Relaxed crystal structures

Hf2Ta2Rh (I4/mmm), relaxed in r2SCAN:
{"group": "I4/mmm", "cell": {"a": 3.313, "c": 16.685}, "sites": [["Hf", "4e", 0, 0, 0.4035], ["Ta", "4e", 0, 0, 0.2043], ["Rh", "2a", 0, 0, 0]]}

HfTa2AlC2 (P63/mmc), relaxed in r2SCAN:
{"group": "P6_3/mmc", "cell": {"a": 3.146, "c": 19.189}, "sites": [["Hf", "2a", 0, 0, 0], ["Ta", "4f", "1/3", "2/3", 0.1356], ["Al", "2b", 0, 0, 0.25], ["C", "4f", "1/3", "2/3", 0.5733]]}

Hf2Ta2VAlC4 (P63/mmc), relaxed in r2SCAN:
{"group": "P6_3/mmc", "cell": {"a": 3.153, "c": 29.419}, "sites": [["V", "2a", 0, 0, 0], ["Ta", "4f", "1/3", "2/3", 0.0829], ["Hf", "4f", "1/3", "2/3", 0.6707], ["Al", "2c", "1/3", "2/3", 0.25], ["C", "4f", "1/3", "2/3", 0.5397], ["C", "4e", 0, 0, 0.1271]]}
